Relaxed crystal structures

Nb2VAu (Ama2), relaxed in PBE:
{"group": "Ama2", "cell": {"a": 5.167, "b": 7.238, "c": 7.232}, "sites": [["Nb", "4a", 0, 0, 0.5], ["Nb", "4b", 0.25, 0.1241, 0.1244], ["V", "4b", 0.25, 0.8744, 0.8738], ["Au", "4b", 0.25, 0.7416, 0.2501]]}

Nb2VPt (Ama2), relaxed in PBE:
{"group": "Ama2", "cell": {"a": 5.115, "b": 7.165, "c": 7.148}, "sites": [["Nb", "4a", 0, 0, 0.5], ["Nb", "4b", 0.25, 0.1252, 0.1175], ["V", "4b", 0.25, 0.8764, 0.8676], ["Pt", "4b", 0.25, 0.7475, 0.2457]]}

Ta2VPt (Ama2), relaxed in PBE:
{"group": "Ama2", "cell": {"a": 5.144, "b": 7.157, "c": 7.126}, "sites": [["Ta", "4a", 0, 0, 0.5], ["Ta", "4b", 0.25, 0.1254, 0.1159], ["V", "4b", 0.25, 0.8752, 0.8654], ["Pt", "4b", 0.25, 0.7506, 0.2441]]}

Ta2VPt (Ama2), relaxed in PBEsol:
{"group": "Ama2", "cell": {"a": 5.087, "b": 7.076, "c": 7.04}, "sites": [["Ta", "4a", 0, 0, 0.5], ["Ta", "4b", 0.25, 0.1256, 0.1159], ["V", "4b", 0.25, 0.8756, 0.8649], ["Pt", "4b", 0.25, 0.7509, 0.2439]]}
